Relaxed point defects in YZr4Si3 (Cmcm)

Each is one defect in a periodic cell, named by the atoms that it adds and removes. Nearby atoms may have rearranged, and its site needn't be the most stable one. Unless it was free, the lattice is the bulk crystal's, which may come from another functional.

One interstitial He atom (HeSi6Y2Zr8, net moment 0.9 μB), relaxed in r2SCAN with the lattice free:
17
Lattice="7.2006 4.0056 0.0038 -14.4012 -16.0226 -0.0153 -14.4012 -16.0275 -5.715" pbc="T T T"
Si -17.095 -22.521 -4.306
Si -14.284 -19.063 -4.326
Si -11.451 -14.498 -4.296
Zr -9.068 -13.104 -4.269
Zr -12.278 -17.129 -4.198
Y -7.091 -10.048 -4.23
Zr -16.67 -20.041 -2.871
Zr -4.709 -8.024 -2.859
Y -14.292 -18.016 -1.5
Zr -12.278 -14.941 -1.536
Zr -9.068 -10.955 -1.457
Si -9.895 -13.554 -1.432
Si -7.083 -9.002 -1.404
Si -4.251 -5.555 -1.426
Zr -4.697 -8.021 -0.009
Zr -2.278 -4.016 -0.006
He 0.804 -0.01 -0.002
